Relaxed structures from a DFT study of these cases:
- Hf on Ga's site with added H near the interface of amorphous HfO2 on amorphous InGaZnO4
- Hf on Ga's site near the interface of amorphous HfO2 on amorphous InGaZnO4

They can include metastable forms and reference structures, such as a clean host or a free molecule. Learned potentials proposed many of the starting structures, and made any amorphous part.

A periodic cell (Ga19HHf41In20O160Zn20, charge +2), relaxed in r2SCAN:
261
Lattice="11 0 0 0 11 0 0 0 26.3517" pbc="T T T"
O 7.873 1.042 0.059
O 6.046 8.408 0.113
In 1.721 9.327 0.227
O 4.39 5.697 0.432
O 5.187 0.095 0.475
Ga 0.883 4.347 0.712
O 3.43 8.271 0.665
In 9.53 2.168 0.855
O 10.399 5.614 0.879
Zn 5.224 2.033 0.974
O 0.208 7.971 1.135
O 7.632 9.779 1.545
Zn 6.963 7.489 1.578
O 7.181 5.431 1.667
In 4.848 9.564 1.813
In 1.889 1.053 1.878
In 9.695 9.539 1.852
O 0.744 10.3 1.866
O 0.772 2.853 1.984
O 1.839 5.365 2.015
Zn 7.25 0.596 2.06
O 3.659 2.175 2.198
Ga 9.002 5.523 2.193
In 3.625 6.605 2.155
O 8.761 7.449 2.322
O 6.594 2.426 2.353
Ga 0.653 6.785 2.494
O 9.242 3.688 2.593
O 9.229 0.92 2.663
Zn 6.163 4.222 2.836
O 5.334 7.735 2.784
O 3.214 10.459 2.826
Zn 2.95 3.793 2.907
O 2.003 7.822 3.165
O 5.851 10.856 3.427
O 4.52 4.903 3.503
Ga 1.647 9.624 3.561
Zn 4.243 0.958 3.683
O 10.451 5.942 3.651
Zn 8.166 2.471 3.755
In 0.099 3.86 3.76
O 10.285 9.292 3.935
O 1.228 0.622 4.089
In 9.074 7.597 4.514
In 10.189 0.381 4.554
O 1.982 3.96 4.615
O 7.625 5.963 4.569
In 5.752 7.08 4.716
Ga 6.815 10.33 4.869
O 6.858 3.229 5.018
O 7.216 8.592 5.04
O 3.668 6.761 5.075
O 8.183 0.595 5.248
O 10.187 2.648 5.17
O 3.77 1.754 5.393
O 2.057 9.442 5.448
In 3.631 4.722 5.594
Zn 5.516 2.135 5.93
Ga 7.263 4.769 5.918
In 2.019 0.654 6.051
Ga 2.974 8.014 6.158
O 5.985 0.088 6.381
O 5.6 5.472 6.397
O 9.89 7.544 6.473
O 10.949 10.765 6.491
Zn 0.358 8.825 6.69
O 4.699 8.501 6.795
Ga 10.658 3.089 6.887
Ga 7.805 0.996 7.04
O 0.075 4.787 7.442
O 8.344 4.917 7.417
O 1.77 7.46 7.424
Ga 4.819 10.184 7.478
O 1.034 1.967 7.564
O 6.553 2.32 7.62
Ga 9.765 6.126 7.584
O 3.184 4.303 7.668
Zn 5.549 6.968 7.683
O 3.097 10.817 7.73
O 9.238 2.195 7.76
Zn 1.731 5.65 8.096
O 8.435 10.695 8.187
In 10.447 0.447 8.413
O 7.147 7.329 8.686
Zn 2.214 2.726 8.845
In 7.873 3.451 8.926
O 0.586 9.611 8.889
Zn 5.595 1.494 9.127
O 5.602 10.542 9.125
Ga 4.36 4.491 9.211
O 4.508 6.341 9.201
Ga 2.358 9.976 9.218
O 10.208 6.711 9.344
In 7.562 9.223 9.272
O 4.093 2.633 9.552
O 3.596 8.721 9.793
O 6.191 4.465 9.971
O 2.303 5.363 10.053
Ga 10.882 8.364 10.087
O 7.151 1.84 10.313
O 10.334 0.972 10.391
In 6.319 6.606 10.545
Ga 3.081 7.034 10.47
O 9.262 9.113 10.615
O 2.753 0.054 10.67
O 1.564 2.667 10.744
O 8.927 3.964 10.678
Ga 9.601 5.7 10.791
O 6.401 8.801 11.033
O 1.384 7.894 11.06
Hf 4.706 9.891 11.075
H 6.038 1.241 11.322
In 8.581 0.669 11.354
Zn 0.889 0.614 11.575
In 3.471 1.964 11.564
Ga 1.678 4.35 11.575
O 8.171 6.494 11.608
Zn 6.949 3.473 11.697
O 5.259 0.812 11.763
O 4.502 6.785 11.791
O 10.989 5.163 11.86
O 3.501 4.011 12.087
O 0.323 9.957 12.528
In 9.89 3.259 12.556
In 8.633 8.486 12.58
O 7.997 2.186 12.849
Ga 4.464 5.31 12.874
O 4.179 9.431 12.891
O 8.022 10.523 12.948
Ga 1.077 8.326 12.955
O 10.851 1.551 13.124
O 6.196 4.608 13.094
O 2.669 1.067 13.285
O 10.41 7.479 13.334
O 1.175 3.9 13.522
O 2.025 6.716 13.453
Zn 7.748 5.842 13.739
Zn 5.561 8.381 13.659
O 7.237 7.685 13.836
O 9.387 4.666 13.989
Zn 10.384 10.745 13.963
Hf 0.255 5.733 14.139
Zn 3.185 10.383 14.241
Hf 1.469 2.141 14.491
Hf 7.427 0.979 14.588
O 4.282 5.584 14.696
O 1.84 8.885 14.745
O 5.674 2.291 15.034
Hf 2.99 7.17 15.292
O 9.007 10.917 15.312
Hf 5.665 4.265 15.395
O 4.705 8.273 15.397
O 0.703 0.348 15.499
O 8.432 2.378 15.686
O 7.344 5.22 15.654
O 6.113 10.841 15.695
O 2.905 2.686 15.826
O 1.661 5.665 15.817
O 0.076 2.831 15.873
O 10.218 6.03 15.904
O 3.351 10.805 16.102
Hf 9.19 4.289 16.198
Hf 4.557 1.314 16.522
Hf 10.002 1.191 16.551
Hf 1.273 9.747 16.753
O 7.515 8.027 16.931
Hf 5.872 9.088 16.851
O 2.383 7.867 17.143
O 10.796 8.262 17.135
O 5.373 4.281 17.316
Hf 1.787 3.382 17.488
Hf 0.601 6.42 17.459
O 10.89 4.341 17.644
O 10.479 10.62 17.775
O 8.305 4.634 17.95
O 5.096 7.436 17.931
O 5.869 1.483 18.031
Hf 9.034 8.747 18.146
Hf 6.751 6.13 18.156
O 9.326 1.984 18.277
O 3.482 2.299 18.253
O 2.229 10.259 18.368
O 7.924 10.386 18.517
O 1.034 1.982 18.618
O 2.116 5.163 18.553
O 5.088 9.948 18.557
Hf 3.538 8.508 19.031
Hf 5.225 3.229 19.156
O 8.119 7.193 19.217
Hf 9.828 3.774 19.299
O 10.584 6.144 19.312
Hf 9.681 0.41 19.629
Hf 2.565 0.852 19.677
O 5.838 5.296 19.69
O 1.661 7.779 19.694
Hf 6.315 0.268 19.761
O 9.988 9.014 19.951
O 6.845 2.505 20.167
O 4.56 1.285 20.367
Hf 1.382 5.775 20.384
O 8.632 4.769 20.53
O 0.523 0.191 20.603
O 2.996 9.938 20.62
O 9.7 2.194 20.741
O 0.422 4.035 20.707
O 4.264 7.605 20.667
O 4.162 3.838 20.782
O 8.12 0.16 20.899
Hf 9.258 6.668 20.927
Hf 0.796 9.142 21.045
O 2.271 2.008 21.37
O 5.991 9.937 21.454
Hf 4.675 5.724 21.587
Hf 7.53 3.545 21.741
O 0.159 7.028 21.747
Hf 0.38 2.233 21.864
O 7.918 7.829 21.86
O 2.55 5.935 21.988
Hf 4.123 2.34 22.316
O 6.515 5.213 22.277
Hf 4.183 9.232 22.258
Hf 7.903 9.778 22.388
O 2.082 8.692 22.604
O 10.086 9.558 22.562
O 4.025 0.233 22.838
O 6.159 2.418 22.874
O 8.959 5.635 22.857
O 5.092 7.392 23.095
O 4.155 4.293 23.201
O 8.714 2.894 23.251
O 0.613 0.815 23.446
O 0.409 3.398 23.51
Hf 1.535 6.965 23.451
Hf 7.254 6.726 23.561
O 8.518 0.119 24.006
O 7.264 8.761 24.117
O 3.264 2.13 24.296
Hf 9.7 4.414 24.338
Hf 10.402 10.421 24.366
O 3.962 9.27 24.509
O 6.121 0.298 24.566
Hf 7.312 1.982 24.568
O 0.098 6.02 24.591
O 2.955 6.338 24.705
Hf 4.125 0.245 24.863
O 5.897 5.839 24.879
O 0.612 8.629 24.885
Hf 1.204 2.072 24.991
Hf 4.004 4.343 25.166
O 8.494 6.346 25.263
Hf 4.583 7.419 25.297
O 8.255 3.585 25.617
O 5.578 3.065 25.715
Hf 7.273 10.019 25.788
O 10.797 0.813 25.919
O 10.757 3.354 25.917
Hf 10.163 7.272 25.858
O 9.304 9.253 25.912
O 2.268 3.691 26.014
O 2.382 0.387 26.114
Zn 6.862 4.816 26.217

A periodic cell (Ga19HHf41In20O160Zn20, charge +2), relaxed in r2SCAN:
261
Lattice="11 0 0 0 11 0 0 0 26.3517" pbc="T T T"
O 7.816 1.055 0.07
O 6.002 8.413 0.135
In 1.693 9.34 0.221
O 4.348 5.711 0.438
O 5.151 0.099 0.466
Ga 0.85 4.36 0.717
O 3.397 8.284 0.676
In 9.474 2.192 0.863
O 10.36 5.621 0.876
Zn 5.214 2.034 0.993
O 0.189 7.982 1.136
Zn 6.942 7.517 1.608
O 7.601 9.791 1.556
O 7.149 5.45 1.705
In 4.827 9.578 1.824
In 1.876 1.07 1.887
In 9.676 9.572 1.861
O 0.734 10.314 1.864
O 0.76 2.87 1.985
O 1.813 5.381 2.017
Zn 7.239 0.607 2.093
O 3.647 2.189 2.209
Ga 8.977 5.535 2.209
In 3.612 6.617 2.178
O 8.749 7.468 2.324
O 6.588 2.435 2.366
Ga 0.639 6.808 2.499
O 9.22 3.699 2.608
O 9.225 0.916 2.66
O 5.315 7.755 2.81
O 3.206 10.484 2.829
Zn 2.936 3.809 2.91
Zn 6.165 4.221 2.899
O 1.99 7.835 3.18
O 5.84 10.87 3.445
O 4.503 4.914 3.513
Ga 1.644 9.644 3.563
Zn 4.241 0.984 3.704
O 10.437 5.958 3.65
Zn 8.167 2.481 3.803
In 0.097 3.882 3.758
O 10.288 9.312 3.937
O 1.233 0.636 4.095
In 9.079 7.618 4.521
In 10.2 0.397 4.571
O 1.98 3.979 4.624
O 7.621 5.984 4.589
In 5.765 7.109 4.745
Ga 6.823 10.357 4.879
O 6.827 3.261 5.033
O 7.229 8.618 5.044
O 3.683 6.786 5.089
O 10.186 2.663 5.155
O 8.193 0.619 5.259
O 3.792 1.762 5.426
O 2.102 9.475 5.44
In 3.637 4.742 5.598
Ga 7.27 4.788 5.947
Zn 5.526 2.142 6.033
In 2.052 0.643 6.064
Ga 3.002 8.051 6.165
O 6.009 0.089 6.402
O 5.608 5.494 6.436
O 9.919 7.565 6.466
O 10.984 10.768 6.503
Zn 0.383 8.842 6.72
O 4.723 8.504 6.842
Ga 10.691 3.107 6.867
Ga 7.847 0.988 7.078
O 0.134 4.812 7.393
O 8.405 4.915 7.4
O 1.81 7.52 7.447
O 1.077 1.986 7.53
Ga 4.856 10.201 7.506
Ga 9.816 6.132 7.558
O 9.302 2.175 7.731
O 6.605 2.292 7.673
O 3.231 4.368 7.686
Zn 5.516 6.964 7.746
O 3.128 10.789 7.777
Zn 1.756 5.701 8.114
O 8.508 10.66 8.189
In 10.509 0.482 8.427
O 7.154 7.305 8.699
Zn 2.297 2.757 8.758
O 0.647 9.642 8.928
In 7.974 3.451 8.954
O 5.699 10.51 9.135
Ga 4.515 4.426 9.17
Zn 5.766 1.492 9.339
O 4.546 6.3 9.329
O 10.28 6.776 9.308
In 7.632 9.178 9.261
Ga 2.429 9.934 9.279
O 4.151 2.591 9.434
O 6.279 4.423 9.9
O 3.719 8.755 9.929
O 2.168 5.535 10.05
Ga 10.937 8.396 10.112
O 7.469 1.815 10.26
O 10.401 0.941 10.426
O 9.334 3.936 10.436
Ga 3.136 7.062 10.516
In 6.399 6.537 10.554
O 2.819 0.019 10.737
O 1.614 2.678 10.668
Ga 9.756 5.69 10.721
O 9.301 9.111 10.669
O 1.444 7.974 11.107
O 6.488 8.835 11.083
Hf 4.888 10.079 11.063
In 8.646 0.455 11.34
Zn 0.958 0.6 11.549
O 5.355 1.008 11.533
In 3.497 1.967 11.493
Ga 1.719 4.372 11.476
O 8.266 6.385 11.539
Zn 6.597 2.771 11.85
O 3.619 4.075 11.757
O 0.064 5.184 11.904
O 4.592 6.832 11.941
In 9.853 3.166 12.355
In 8.636 8.367 12.642
O 0.475 10.006 12.596
Ga 4.514 5.19 12.828
O 8.104 2.004 12.89
O 6.164 4.311 13.018
Ga 1.089 8.33 12.998
O 0.011 1.631 13.109
O 4.717 9.783 13.138
O 8.327 10.418 13.072
O 2.853 1.078 13.334
O 10.453 7.454 13.342
O 1.477 3.969 13.432
Zn 7.772 5.573 13.519
O 2.037 6.742 13.523
Zn 5.471 7.938 13.525
O 7.219 7.401 13.731
H 5.356 10.23 13.744
O 9.463 4.531 13.901
Zn 10.541 10.813 13.997
Hf 0.287 5.643 14.077
Hf 1.59 2.231 14.394
Zn 3.091 10.424 14.377
O 4.263 5.46 14.632
Hf 7.703 0.884 14.684
O 1.899 8.899 14.802
O 5.838 2.171 15.147
Hf 2.962 7.058 15.348
O 4.671 8.101 15.271
Hf 5.65 4.162 15.37
O 6.484 10.5 15.388
O 9.334 10.98 15.446
O 7.328 5.107 15.481
O 0.966 0.354 15.588
O 8.651 2.366 15.788
O 3.049 2.756 15.787
O 0.299 2.91 15.802
O 10.227 6.006 15.811
O 1.663 5.505 15.872
Hf 9.12 4.325 16.146
O 3.949 10.667 16.107
Hf 4.532 1.448 16.59
Hf 10.293 1.321 16.713
Hf 5.679 9.15 16.706
Hf 1.084 9.641 16.803
O 7.334 8.056 16.988
O 2.203 7.799 17.134
O 10.613 8.202 17.154
O 5.375 4.27 17.3
Hf 1.788 3.463 17.375
Hf 0.489 6.373 17.44
O 10.792 4.295 17.627
O 4.888 7.408 17.836
O 8.219 4.734 17.89
O 10.459 10.593 17.858
O 5.837 1.47 18.053
Hf 6.621 6.198 18.154
Hf 8.886 8.761 18.17
O 2.265 10.248 18.231
O 0.998 1.867 18.268
O 3.428 2.376 18.269
O 9.303 1.988 18.353
O 2.023 5.189 18.552
O 5.096 9.875 18.593
O 7.893 10.446 18.596
Hf 3.471 8.493 19.01
Hf 5.184 3.268 19.189
O 7.987 7.223 19.245
Hf 9.713 3.828 19.305
O 10.491 6.123 19.3
Hf 2.48 0.839 19.625
Hf 9.544 0.432 19.673
O 5.71 5.354 19.684
O 1.574 7.804 19.699
Hf 6.219 0.222 19.789
O 9.881 8.929 19.988
O 6.79 2.562 20.186
O 4.487 1.284 20.344
Hf 1.296 5.793 20.378
O 0.445 0.212 20.537
O 8.517 4.824 20.517
O 0.363 4.015 20.641
O 2.9 9.972 20.581
O 4.18 7.63 20.67
O 9.593 2.241 20.803
O 4.102 3.847 20.795
Hf 9.178 6.719 20.92
O 8.011 0.193 20.972
Hf 0.699 9.153 21.047
O 2.193 2.016 21.3
O 5.909 9.92 21.478
Hf 4.6 5.741 21.601
Hf 7.494 3.562 21.777
O 0.084 7.023 21.751
Hf 0.314 2.255 21.864
O 7.85 7.844 21.896
O 2.472 5.938 21.981
Hf 4.054 2.343 22.304
O 6.441 5.224 22.279
Hf 4.093 9.235 22.253
Hf 7.819 9.794 22.437
O 2.004 8.703 22.587
O 10.022 9.583 22.559
O 3.951 0.238 22.827
O 6.086 2.437 22.877
O 8.883 5.612 22.855
O 5.016 7.4 23.097
O 4.081 4.304 23.204
O 8.636 2.902 23.318
O 0.556 0.83 23.434
O 0.344 3.419 23.501
Hf 1.475 6.973 23.454
Hf 7.194 6.722 23.568
O 8.46 0.103 24.041
O 7.186 8.754 24.15
O 3.199 2.134 24.276
Hf 9.63 4.435 24.374
Hf 10.35 10.433 24.376
O 3.891 9.282 24.509
O 6.068 0.302 24.553
Hf 7.223 2.013 24.605
O 0.039 6.037 24.591
O 2.9 6.359 24.71
Hf 4.072 0.258 24.856
O 5.839 5.842 24.886
O 0.564 8.641 24.887
Hf 1.15 2.084 24.985
Hf 3.958 4.359 25.168
O 8.451 6.343 25.265
Hf 4.533 7.438 25.309
O 5.521 3.058 25.711
O 8.197 3.606 25.676
Hf 7.223 10.035 25.804
O 10.745 0.825 25.913
O 10.714 3.364 25.922
Hf 10.117 7.287 25.875
O 9.259 9.258 25.924
O 2.223 3.703 26.003
O 2.338 0.41 26.111
Zn 6.812 4.86 26.253

A periodic cell (Ga19HHf41In20O160Zn20, charge +2), relaxed in r2SCAN:
261
Lattice="11 0 0 0 11 0 0 0 26.3517" pbc="T T T"
O 7.869 1.043 0.057
O 6.051 8.408 0.102
In 1.724 9.326 0.225
O 4.387 5.709 0.438
O 5.182 0.098 0.467
Ga 0.889 4.349 0.715
O 3.437 8.277 0.667
In 9.528 2.179 0.867
O 10.4 5.615 0.9
Zn 5.229 2.034 0.98
O 0.217 7.979 1.121
O 7.635 9.78 1.538
Zn 6.992 7.522 1.582
O 7.197 5.451 1.671
In 4.847 9.575 1.814
In 1.896 1.058 1.892
In 9.706 9.57 1.85
O 0.752 10.31 1.853
O 0.774 2.859 1.988
O 1.854 5.373 2
Zn 7.26 0.605 2.051
O 3.67 2.174 2.202
Ga 9.006 5.529 2.237
In 3.637 6.623 2.181
O 8.793 7.47 2.315
O 6.608 2.439 2.353
Ga 0.658 6.783 2.472
O 9.243 0.899 2.645
O 9.239 3.686 2.634
Zn 6.165 4.239 2.813
O 5.365 7.755 2.776
O 3.215 10.459 2.832
Zn 2.958 3.796 2.897
O 1.995 7.832 3.15
O 5.861 10.869 3.409
O 4.525 4.918 3.478
Ga 1.632 9.629 3.565
Zn 4.247 0.954 3.698
O 10.473 5.951 3.656
Zn 8.136 2.475 3.79
In 0.12 3.868 3.777
O 10.329 9.317 3.932
O 1.238 0.632 4.087
O 7.684 5.988 4.525
In 9.126 7.624 4.509
In 10.201 0.411 4.564
O 2.013 4 4.605
In 5.811 7.152 4.718
Ga 6.851 10.376 4.845
O 3.706 6.852 5.006
O 7.279 8.644 5.03
O 6.826 3.252 5.055
O 8.188 0.666 5.233
O 10.241 2.648 5.191
O 3.767 1.724 5.403
O 2.069 9.455 5.449
In 3.666 4.822 5.547
Ga 7.292 4.811 5.882
Zn 5.461 2.189 6.025
In 2.027 0.655 6.062
Ga 3.013 8.047 6.157
O 5.663 5.594 6.334
O 6.008 0.103 6.356
O 9.919 7.56 6.478
O 10.966 10.776 6.491
Zn 0.394 8.837 6.709
O 4.738 8.501 6.828
Ga 10.673 3.083 6.919
Ga 7.76 1.021 7.053
O 0.102 4.793 7.422
O 8.367 4.92 7.388
O 1.832 7.497 7.451
Ga 4.878 10.202 7.466
O 1.028 1.945 7.616
O 3.307 4.543 7.589
Ga 9.791 6.12 7.56
O 9.22 2.193 7.739
O 6.485 2.288 7.693
Zn 5.539 6.949 7.723
O 3.145 10.775 7.722
Zn 1.755 5.65 8.056
O 8.442 10.66 8.116
In 10.411 0.44 8.412
O 7.19 7.249 8.684
In 7.858 3.486 8.907
O 0.581 9.585 8.854
O 5.708 10.481 9.103
Zn 2.065 2.284 9.151
In 7.688 9.13 9.187
Ga 2.338 10.027 9.214
Ga 4.218 4.549 9.25
O 4.536 6.469 9.338
O 10.255 6.717 9.312
Zn 5.556 1.545 9.377
O 3.953 2.694 9.552
O 6.106 4.454 9.985
O 2.384 5.404 10.086
Ga 10.911 8.351 10.065
O 3.556 8.919 10.083
O 7.254 1.945 10.248
O 2.323 0.428 10.372
O 10.195 0.956 10.396
O 9.084 3.978 10.55
Ga 3.108 7.109 10.534
In 6.375 6.536 10.553
O 9.297 9.07 10.614
Ga 9.658 5.706 10.753
O 1.404 2.757 10.941
O 6.562 8.762 11.044
Hf 5.003 9.958 11.022
O 1.38 7.876 11.086
In 8.427 0.649 11.344
O 5.159 0.875 11.426
Zn 0.731 0.614 11.563
In 3.405 1.952 11.607
Ga 1.688 4.44 11.624
O 8.21 6.446 11.595
Zn 6.739 3.261 11.698
O 0.008 5.24 11.902
O 4.548 6.891 11.969
O 3.501 4.017 12.092
In 9.881 3.228 12.421
In 8.585 8.461 12.57
O 0.307 9.943 12.551
O 7.976 2.164 12.862
Ga 4.479 5.271 12.889
Ga 1.013 8.29 12.968
O 7.926 10.493 12.95
O 6.186 4.538 13.072
O 4.65 9.749 13.108
O 10.817 1.556 13.165
O 2.653 1.009 13.318
O 10.366 7.478 13.381
O 2.001 6.69 13.462
O 1.201 3.923 13.56
Zn 5.471 7.952 13.591
Zn 7.8 5.735 13.68
H 5.25 10.264 13.689
O 7.25 7.563 13.826
O 9.411 4.572 13.968
Zn 10.391 10.725 13.989
Hf 0.207 5.702 14.144
Zn 3.035 10.373 14.291
Hf 1.434 2.158 14.47
Hf 7.447 0.974 14.59
O 4.27 5.533 14.708
O 1.847 8.857 14.717
O 5.671 2.255 15.039
Hf 2.945 7.099 15.307
O 4.662 8.181 15.321
O 9.012 10.896 15.316
Hf 5.664 4.224 15.404
O 0.716 0.307 15.515
O 7.346 5.166 15.618
O 6.075 10.776 15.569
O 8.437 2.348 15.719
O 2.896 2.635 15.825
O 1.623 5.61 15.837
O 0.099 2.795 15.905
O 10.177 6.003 15.905
O 3.389 10.716 16.148
Hf 9.165 4.259 16.207
Hf 4.521 1.292 16.522
Hf 10.011 1.167 16.571
Hf 5.794 9.054 16.784
Hf 1.236 9.709 16.787
O 7.461 8.053 16.93
O 2.336 7.843 17.133
O 10.753 8.235 17.14
O 5.371 4.264 17.322
Hf 1.763 3.358 17.482
Hf 0.557 6.388 17.469
O 10.859 4.318 17.65
O 10.47 10.595 17.792
O 5.04 7.4 17.887
O 5.847 1.449 18.006
O 8.273 4.628 17.951
O 3.466 2.282 18.249
Hf 6.716 6.118 18.169
Hf 8.996 8.742 18.151
O 9.324 1.974 18.287
O 2.197 10.233 18.384
O 5.092 9.908 18.532
O 7.938 10.408 18.536
O 1.022 1.955 18.614
O 2.086 5.143 18.554
Hf 3.523 8.486 19.037
Hf 5.207 3.204 19.157
O 8.09 7.184 19.21
Hf 9.806 3.771 19.315
O 10.56 6.119 19.32
Hf 9.657 0.406 19.643
Hf 2.55 0.836 19.684
O 5.814 5.286 19.695
O 1.645 7.761 19.693
Hf 6.3 0.239 19.757
O 9.963 8.976 19.958
O 6.834 2.488 20.149
O 4.55 1.27 20.354
Hf 1.369 5.761 20.391
O 8.608 4.768 20.539
O 0.505 0.174 20.608
O 2.998 9.924 20.615
O 0.408 4.02 20.708
O 4.253 7.584 20.66
O 9.677 2.191 20.756
O 4.154 3.821 20.787
O 8.099 0.16 20.914
Hf 9.242 6.669 20.933
Hf 0.773 9.125 21.048
O 2.259 1.994 21.367
O 5.977 9.919 21.44
Hf 4.662 5.709 21.602
Hf 7.512 3.522 21.738
O 0.148 7.017 21.748
Hf 0.369 2.221 21.87
O 7.895 7.823 21.854
O 2.537 5.923 21.992
Hf 4.111 2.328 22.321
O 6.509 5.196 22.28
Hf 4.173 9.222 22.261
Hf 7.893 9.772 22.395
O 2.071 8.682 22.596
O 10.073 9.548 22.559
O 4.022 0.221 22.834
O 6.143 2.403 22.866
O 8.958 5.648 22.863
O 5.085 7.383 23.092
O 4.146 4.284 23.209
O 8.689 2.901 23.261
O 0.609 0.808 23.446
O 0.394 3.391 23.51
Hf 1.526 6.961 23.462
Hf 7.245 6.719 23.559
O 8.512 0.109 24.007
O 7.259 8.752 24.115
O 3.253 2.114 24.287
Hf 9.693 4.412 24.343
Hf 10.395 10.416 24.369
O 3.95 9.264 24.507
O 6.116 0.291 24.559
Hf 7.291 1.988 24.582
O 0.09 6.016 24.601
O 2.95 6.338 24.706
Hf 4.119 0.239 24.864
O 5.887 5.831 24.879
O 0.608 8.623 24.88
Hf 1.2 2.066 24.996
Hf 4.012 4.347 25.178
O 8.482 6.332 25.272
Hf 4.579 7.419 25.31
O 8.257 3.581 25.634
O 5.576 3.051 25.706
Hf 7.272 10.018 25.784
O 10.785 0.814 25.913
O 10.758 3.358 25.921
Hf 10.154 7.27 25.87
O 9.301 9.249 25.906
O 2.273 3.684 26.012
O 2.377 0.39 26.112
Zn 6.901 4.858 26.215
